Relaxed structures: amorphous C66B34 at 2.777 g/cm³

A learned potential made each cell by melting and quenching, and DFT then relaxed it at 0 K.

A cell of the glass, at a fixed density (34 B and 66 C atoms), relaxed in r2SCAN+rVV10:
100
Lattice="8.8527 0 0 0 8.8527 0 0 0 8.8527" pbc="T T T"
C 1.397 3.646 0.225
C 1.439 5.104 0.342
B 6.406 7.038 0.307
C 5.104 7.913 0.513
B 7.261 3.784 0.571
C 7.7 7.887 0.578
C 6.463 1.285 0.674
C 0.177 7.255 0.754
C 1.188 0.844 0.869
C 3.844 7.278 0.85
B 1.512 8.186 0.867
B 3.527 1.844 1.065
B 5.362 0.371 1.175
C 6.66 2.595 1.307
B 0.168 5.773 1.393
B 7.379 0.233 1.515
C 1.706 3.118 1.488
C 1.938 1.747 1.703
C 7.734 4.836 1.675
C 1.668 5.451 1.818
C 2.879 7.83 1.796
B 5.376 3.314 1.978
C 4.396 0.927 2.113
C 7.704 2.401 2.308
C 6.515 5.573 2.262
C 4.34 2.338 2.392
C 1.937 4.158 2.456
C 7.96 1.053 2.632
C 5.357 4.751 2.564
B 2.326 6.611 2.557
C 8.148 3.754 2.738
C 3.311 0.105 2.756
B 6.858 6.878 3.016
C 2.335 1.321 3.115
C 3.01 3.885 3.311
C 3.312 2.474 3.49
B 0.63 3.965 3.537
C 8.354 6.862 3.566
B 4.596 0.006 3.651
C 5.836 7.858 3.749
C 8.683 0.499 3.784
B 5.841 3.745 3.781
C 0.276 7.946 3.834
C 7.291 3.667 3.937
B 4.2 4.779 3.893
B 1.05 1.437 4.054
C 2.46 6.594 4.136
C 8.816 5.613 4.287
B 5.228 6.611 4.505
C 0.706 2.819 4.627
B 1.635 7.836 4.604
B 1.405 5.588 4.701
C 4.025 2.342 4.801
C 3.802 6.171 4.768
C 4.624 0.95 4.862
C 4.912 3.534 4.923
B 7.594 0.714 4.985
B 8.043 2.903 5.012
B 7.598 4.813 4.978
C 6.621 8.327 4.965
C 6.384 6.063 5.401
C 1.961 0.113 5.628
B 1.791 3.248 5.603
B 5.922 0.785 5.721
C 7.13 7.275 5.742
C 7.262 1.878 5.831
C 3.046 2.427 5.936
B 3.371 0.759 5.966
C 1.609 4.748 6.003
B 0.137 5.185 5.981
C 5.334 3.983 6.22
C 6.445 4.919 6.238
C 3.599 6.133 6.254
C 1.09 0.556 6.635
C 8.179 7.231 6.649
C 2.47 5.603 6.8
B 0.517 8.084 7.07
C 5.594 0.435 7.226
B 7.03 2.384 7.254
C 3.449 2.993 7.266
C 8.359 5.907 7.259
C 4.047 0.562 7.418
C 4.52 3.92 7.38
B 4.454 6.733 7.402
C 7.172 5.055 7.518
C 1.186 1.61 7.578
C 4.865 8.173 7.797
B 2.082 2.816 7.916
C 6.532 1.178 8.034
C 7.627 3.637 7.959
C 2.233 6.024 8.23
B 3.676 1.736 8.298
C 1.286 7.425 8.331
B 0.112 2.917 8.42
B 4.745 5.14 8.378
C 6.123 5.728 8.408
B 0.392 6.054 8.478
B 7.776 0.502 8.652
C 0.217 1.385 8.784
C 3.606 6.232 8.766

A cell of the glass, at a fixed density (34 B and 66 C atoms), relaxed in r2SCAN+rVV10:
100
Lattice="8.8527 0 0 0 8.8527 0 0 0 8.8527" pbc="T T T"
B 3.985 3.589 0.034
C 2.757 2.51 0.303
C 8.644 8.73 0.443
B 4.384 1.933 0.475
B 5.097 6.824 0.489
C 2.556 8.437 0.607
B 6.997 0.324 0.704
C 5.633 5.299 0.685
B 7.67 7.556 0.762
B 1.933 5.37 1.05
C 4.433 4.538 1.197
C 8.17 6.082 1.183
B 0.455 3.346 1.265
B 1.127 8.796 1.259
C 1.937 2.873 1.479
B 6.909 5.158 1.632
C 3.355 5.508 1.715
C 0.689 5.961 1.73
C 3.397 8.222 1.714
C 5.226 2.02 1.824
C 4.095 6.95 1.809
C 6.414 1.087 2.001
B 7.84 1.673 2.239
B 5.477 3.459 2.186
C 8.232 3.157 2.361
B 7.258 6.73 2.449
B 3.868 1.751 2.556
C 6.892 3.98 2.643
C 1.163 0.415 2.721
C 2.702 2.913 2.734
B 3.696 4.217 2.832
C 3.63 0.261 2.914
C 0.748 6.42 3.012
C 8.724 0.71 3.146
B 7.739 8.294 3.113
C 4.618 6.818 3.19
C 6.4 0.251 3.338
C 5.934 6.421 3.337
C 8.355 6.916 3.541
C 2.256 0.316 3.721
B 3.408 5.895 3.715
B 4.96 8.49 3.698
B 0.124 2.983 3.856
C 1.866 6.342 3.923
C 1.831 2.893 4.036
C 6.805 4.33 4.211
C 8.368 1.405 4.438
B 2.176 7.768 4.448
C 3.658 4.565 4.518
C 6.886 1.105 4.641
C 8.244 4.121 4.596
C 6.344 5.791 4.592
C 2.133 1.471 4.773
C 5.791 2.103 4.971
C 5.81 3.463 4.953
C 2.287 4.032 5.033
B 7.703 6.591 4.955
C 1.47 5.371 5.146
C 8.834 5.143 5.277
C 4.658 1.361 5.379
B 0.684 1.615 5.386
C 5.061 8.819 5.398
C 4.727 4.213 5.641
C 6.577 0.098 5.783
B 5.293 5.652 5.781
C 3.289 1.698 5.924
C 2.618 7.512 5.856
B 4.197 7.673 5.893
C 7.383 7.73 6.075
C 1.849 6.293 6.279
B 2.337 3.143 6.432
C 0.932 2.368 6.74
B 8.35 5.636 6.668
B 4.057 3.426 6.856
C 4.882 6.702 6.868
B 8.64 7.928 6.909
C 0.603 6.657 7.088
B 2.84 8.331 7.084
C 3.385 0.864 7.257
B 6.517 7.011 7.315
B 7.315 1.043 7.399
C 7.448 2.579 7.507
C 8.767 3.088 7.579
C 7.143 5.576 7.566
C 0.988 1.239 7.718
C 8.74 0.369 7.851
C 5.015 2.698 7.919
B 1.796 6.184 7.902
C 4.692 1.16 8.032
C 6.356 3.267 7.98
C 2.72 3.721 7.997
B 5.98 0.291 8.101
C 4.138 6.844 8.117
C 2.789 7.417 8.328
C 6.423 4.644 8.398
B 2.312 1.117 8.507
C 1.71 4.695 8.491
C 0.309 4.065 8.575
B 8.001 5.093 8.822
C 6.266 7.795 8.84

A cell of the glass, at a fixed density (34 B and 66 C atoms), relaxed in r2SCAN+rVV10:
100
Lattice="8.8527 0 0 0 8.8527 0 0 0 8.8527" pbc="T T T"
C 5.824 2.261 0.02
C 8.65 1.297 0.181
C 2.933 0.569 0.324
C 4.391 2.795 0.284
C 7.724 4.709 0.296
B 5.37 5.519 0.381
C 7.447 0.553 0.504
C 7.649 7.938 0.546
C 3.95 8.338 0.5
B 6.965 3.321 0.59
B 6.305 7.102 0.557
C 3.809 5.736 0.676
B 1.787 2.785 0.864
C 6.149 0.958 0.953
C 6.67 5.576 1.15
C 5.244 8.511 1.149
B 0.185 4.982 1.163
C 2.372 1.496 1.472
C 1.055 8.273 1.527
B 0.72 1.065 1.555
C 1.109 3.892 1.691
C 8.524 7.648 1.784
B 4.03 2.942 1.873
C 7.015 3.071 2.075
C 3.77 5.755 2.138
C 8.74 6.155 2.218
C 5.259 7.765 2.34
B 6.258 1.732 2.414
B 8.654 3.215 2.579
C 7.265 5.538 2.562
C 1.89 8.226 2.734
B 2.569 0.789 2.811
C 0.047 1.657 2.84
B 2.094 4.371 2.795
C 3.686 4.383 2.759
C 4.718 1.956 2.918
C 4.031 6.979 2.862
C 7.789 8.305 3.013
C 7.214 4.076 3.077
C 7.701 0.939 3.26
C 0.823 6.179 3.375
C 6.382 7.763 3.35
C 6.704 6.326 3.718
C 1.346 7.493 3.92
B 3.831 1.16 3.985
B 0.954 2.156 3.961
C 1.433 5.071 4.045
C 4.334 4.282 4.156
B 6.6 1.212 4.273
C 2.402 1.686 4.264
B 4.686 2.768 4.315
B 0.206 3.943 4.307
B 8.667 8.013 4.26
B 6.273 3.9 4.394
C 3.829 7.291 4.393
C 5.873 8.698 4.52
B 5.667 5.564 4.566
C 4.35 8.715 4.733
B 7.766 6.258 4.992
C 6.093 2.491 5.147
C 2.384 7.112 5.051
C 2.229 5.537 5.286
C 4.602 6.372 5.324
C 1.491 1.392 5.375
C 8.234 4.813 5.393
C 3.733 5.087 5.413
B 0.556 2.558 5.528
C 7.956 7.71 5.577
C 6.769 4.791 5.668
C 6.491 8.252 5.79
B 3.757 0.102 6.205
B 4.732 2.574 6.221
B 7.211 2.045 6.252
B 1.362 0.279 6.432
B 5.424 7.204 6.401
C 2.472 7.999 6.436
B 4.063 4.154 6.703
C 8.809 4.389 6.734
C 6.893 0.587 6.79
C 8.533 2.84 6.75
B 1.539 4.918 6.772
B 8.149 8.464 6.934
C 6.571 5.022 7.027
C 4.238 1.313 7.066
C 2.555 3.893 7.427
B 5.759 1.327 7.574
C 5.295 5.067 7.685
C 7.943 5.178 7.741
C 1.351 6.178 7.729
C 0.029 6.391 7.916
C 2.311 7.308 7.932
B 0.6 0.246 7.994
B 0.464 2.181 7.954
B 5.175 6.778 7.984
C 2.14 2.709 8.132
C 8.36 7.683 8.168
C 3.421 1.788 8.289
B 4.098 4.314 8.584
C 3.61 7.064 8.714
C 1.733 8.463 8.841

A cell of the glass, at a fixed density (34 B and 66 C atoms), relaxed in r2SCAN+rVV10:
100
Lattice="8.8527 0 0 0 8.8527 0 0 0 8.8527" pbc="T T T"
C 8.428 1.398 0.033
C 0.177 7.579 0.11
C 5.171 7.634 0.112
C 1.918 2.804 0.243
C 7.419 4.675 0.216
C 2.255 5.61 0.248
C 2.723 6.962 0.336
B 1.695 8.365 0.31
C 6.265 6.71 0.618
C 5.917 0.869 0.939
B 7.587 7.551 0.934
C 0.948 3.709 0.954
C 1.203 5.074 1.023
C 4.941 8.653 1.131
B 5.742 2.646 1.177
C 8.243 1.676 1.573
B 2.712 2.324 1.705
B 0.354 7.36 1.736
B 7.26 5.014 1.808
C 5.858 5.808 1.848
C 6.713 1.583 1.923
B 2.684 7.614 1.936
C 1.498 8.813 1.859
C 0.123 2.991 2.044
C 3.948 8.542 2.007
B 4.332 2.652 2.19
C 4.614 5.506 2.196
C 0.823 5.915 2.21
B 8.819 0.35 2.284
C 7.857 8.038 2.272
C 3.341 5.2 2.494
B 3.661 1.005 2.671
C 2.107 1.105 2.707
C 2.312 6.272 2.807
B 1.464 2.663 2.929
B 3.031 3.692 2.856
C 8.41 5.326 2.872
C 8.142 3.848 2.964
C 7.026 7.579 3.278
B 6.182 1.109 3.383
B 7.286 6.122 3.559
C 4.711 1.678 3.656
C 6.148 8.429 3.88
B 8.599 0.826 3.997
C 1.234 1.376 3.952
B 4.284 3.148 3.993
C 7.371 3.279 4.012
C 7.411 1.835 4.344
B 2.451 6.433 4.365
B 2.622 3.612 4.612
C 5.175 7.757 4.722
C 6.645 5.686 4.903
C 6.532 4.126 4.99
C 8.679 8.337 5.031
C 4.004 8.566 5.03
C 4.248 1.201 5.131
C 5.301 6.399 5.066
B 2.648 7.966 5.051
B 1.262 0.244 5.189
C 5 3.89 5.173
C 2.666 5.103 5.186
B 1.446 2.231 5.313
B 4.261 5.298 5.286
C 0.013 7.04 5.61
C 6.934 1.454 5.735
B 3.027 2.13 5.787
C 7.763 6.047 5.946
B 7.462 8.843 5.973
C 5.405 1.61 6.105
C 7.132 3.78 6.37
C 8.229 4.708 6.421
B 1.733 5.36 6.367
C 4.953 3.047 6.517
B 1.453 1.202 6.648
C 0.429 2.526 6.595
C 7.715 2.4 6.676
C 1.053 6.826 6.711
B 1.923 8.218 6.659
B 0.671 4.131 6.814
C 3.595 2.7 7.182
C 5.041 0.78 7.311
C 7.191 8.114 7.279
C 5.925 3.826 7.374
C 7.517 6.637 7.355
B 3.612 1.169 7.654
C 5.479 5.149 7.745
B 5.748 8.387 7.719
C 2.227 0.439 7.887
C 0.095 6.505 7.938
C 4.229 5.589 8.025
C 7.323 2.147 8.13
C 2.869 3.462 8.149
B 1.037 1.736 8.298
C 3.065 4.819 8.299
C 6.636 5.82 8.343
B 6.032 1.32 8.398
B 8.839 4.932 8.412
B 8.131 8.778 8.441
C 6.599 3.361 8.73
C 4.02 6.84 8.662

A cell of the glass, at a fixed density (34 B and 66 C atoms), relaxed in r2SCAN+rVV10:
100
Lattice="8.8527 0 0 0 8.8527 0 0 0 8.8527" pbc="T T T"
B 6.998 1.969 0.045
B 4.611 1.567 0.289
C 1.17 4.487 0.284
C 4.906 7.476 0.307
C 1.342 3.01 0.43
B 5.84 3.284 0.358
C 7.511 4.773 0.381
B 5.205 6.02 0.497
C 4.18 3.115 0.556
C 0.732 0.227 0.663
C 8.753 7.842 0.81
C 7.449 8.251 0.925
C 7.251 0.878 1.066
B 0.933 6.765 1.127
C 2.077 0.014 1.181
C 2.352 7.513 1.247
B 2.727 2.556 1.34
B 6.201 7.448 1.291
C 0.49 2.577 1.497
C 4.453 0.706 1.608
C 1.097 5.281 1.575
C 4.624 8.075 1.573
B 8.82 1.183 1.713
C 5.044 3.7 1.74
C 2.924 1 1.852
B 6.641 3.341 1.924
C 7.42 4.791 1.854
C 4.854 5.168 1.987
B 6.312 5.888 2.137
C 3.596 5.782 2.221
C 3.472 7.258 2.226
B 6.681 1.434 2.435
C 2.393 5.004 2.426
C 2.606 3.525 2.527
C 8.838 4.827 2.488
C 0.21 3.357 2.617
C 5.155 1.191 2.836
B 5.429 2.728 3.037
B 6.241 7.28 3.144
C 8.423 1.215 3.277
C 2.757 0.611 3.366
B 5.388 5.867 3.606
C 8.71 2.564 3.706
C 7.62 7.786 3.707
B 3.165 7.92 3.679
C 2.58 3.039 3.821
C 0.215 5.626 3.767
C 8.826 7.123 3.917
B 4.677 0.348 4.039
C 7.582 0.368 4.014
B 2.006 5.443 3.994
C 2.441 1.659 4.224
C 5.733 3.374 4.444
B 4.919 7.455 4.403
C 5.857 4.827 4.636
C 2.404 4.08 4.704
C 2.448 6.817 4.677
B 1.199 7.819 4.697
C 8.424 3.168 4.982
B 8.825 4.749 4.98
C 6.955 2.685 5.149
B 6.769 1.087 5.168
C 5.082 1.045 5.362
C 1.915 1.399 5.545
C 1.222 0.218 5.718
C 6.611 5.273 5.714
B 5.097 2.729 5.82
C 5.401 7.397 6.026
C 2.42 3.827 6.101
C 6.659 6.646 6.122
B 2.615 6.421 6.151
C 0.497 5.2 6.416
B 4.214 1.486 6.511
C 1.724 2.516 6.52
B 5.58 0.127 6.602
B 8.835 2.786 6.594
C 6.537 2.966 6.567
C 7.831 7.153 6.716
C 7.089 0.645 6.83
B 3.75 3.344 6.778
C 6.996 4.365 6.835
C 1.955 5.057 6.762
C 0.231 6.534 6.791
B 4.449 6.468 6.964
C 8.034 8.509 6.967
C 0.636 8.838 7.073
C 8.484 4.242 7.176
B 1.382 7.424 7.307
C 7.392 2.015 7.37
C 3.035 7.299 7.421
C 4.409 0.825 7.816
B 1.489 2.172 7.995
C 4.835 5.297 7.975
B 4.192 8.196 7.988
C 0.965 0.791 8.198
B 6.291 4.709 8.218
B 3.7 4.234 8.283
C 2.257 5.073 8.288
C 8.658 4.524 8.56
B 2.338 6.632 8.649

A cell of the glass, at a fixed density (34 B and 66 C atoms), relaxed in r2SCAN+rVV10:
100
Lattice="8.8527 0 0 0 8.8527 0 0 0 8.8527" pbc="T T T"
B 5.709 1.633 0.131
C 7.168 5.286 0.165
C 8.319 6.075 0.154
C 8.273 3.019 0.525
C 5.801 3.383 0.537
C 7.149 3.97 0.875
B 1.919 6.505 0.913
B 4.342 8.339 0.949
C 0.566 5.777 1.097
C 8.715 8.488 1.061
B 2.048 2.477 1.198
C 3.225 3.512 1.164
C 7.716 0.708 1.307
C 5.075 0.761 1.435
B 4.747 2.542 1.439
C 8.46 2.07 1.729
C 3.201 6.04 1.67
C 4.496 6.947 1.76
C 3.538 4.66 1.986
C 1.006 1.923 2.164
B 3.62 0.703 2.278
C 0.261 5.053 2.271
B 6.456 0.378 2.359
B 7.707 4.276 2.372
B 0.275 7.82 2.383
C 5.668 6.508 2.483
C 3.471 6.983 2.854
C 6.5 7.653 2.856
C 2.871 8.32 2.944
C 4.785 2.862 2.953
C 4.546 4.35 2.958
C 5.724 5.242 3.104
C 3.662 1.845 3.285
B 7.853 2.463 3.257
C 7.902 7.275 3.274
C 1.483 7.924 3.373
B 8.155 5.761 3.472
C 1.137 1.582 3.611
C 6.788 1.306 3.705
C 0.834 5.33 3.653
C 6.939 4.719 3.768
B 5.788 2.404 4.006
B 3.602 0.408 4.058
C 0.885 0.154 4.227
C 2.531 1.911 4.222
C 0.232 2.67 4.215
B 1.179 3.964 4.221
B 3.554 4.735 4.168
C 3.216 6.272 4.167
C 1.665 6.51 4.175
B 6.707 7.779 4.426
B 8.409 8.282 4.669
B 2.611 3.38 4.885
C 7.052 0.443 4.966
B 7.554 4.835 5.276
C 4.192 8.541 5.294
C 5.387 2.906 5.394
C 3.772 7.018 5.414
B 1.754 0.661 5.505
B 4.131 3.731 5.491
B 0.017 2.48 5.728
C 1.326 6.599 5.71
C 7.663 6.337 5.775
B 5.692 8.677 5.784
B 6.255 6.845 5.902
C 8.805 7.244 5.962
B 7.897 0.97 6.199
C 4.826 6.246 6.184
C 2.543 7.328 6.273
C 2.895 8.792 6.266
C 8.161 3.807 6.366
C 0.671 1.226 6.472
C 5.994 2.497 6.617
B 2.841 3.817 6.62
B 4.14 4.993 6.626
B 1.442 5.183 6.653
C 7.445 2.494 6.864
C 6.074 8.063 7.15
B 8.674 8.338 7.128
C 0.333 4.311 7.246
C 5.194 1.943 7.541
B 5.451 6.75 7.529
C 3.362 0.347 7.58
C 3.833 1.698 7.555
C 2.827 5.211 7.562
C 2.888 2.679 7.743
B 2.504 6.71 7.663
C 7.236 8.617 7.835
C 0.697 1.315 7.987
C 8.043 2.019 8.228
C 5.895 5.538 8.44
C 1.679 2.331 8.531
B 0.607 3.504 8.537
B 3.501 4.095 8.507
C 5.109 4.37 8.608
C 0.755 8.609 8.607
B 8.193 7.608 8.729
C 3.29 8.41 8.694
C 7.137 0.993 8.796
C 1.995 7.69 8.795
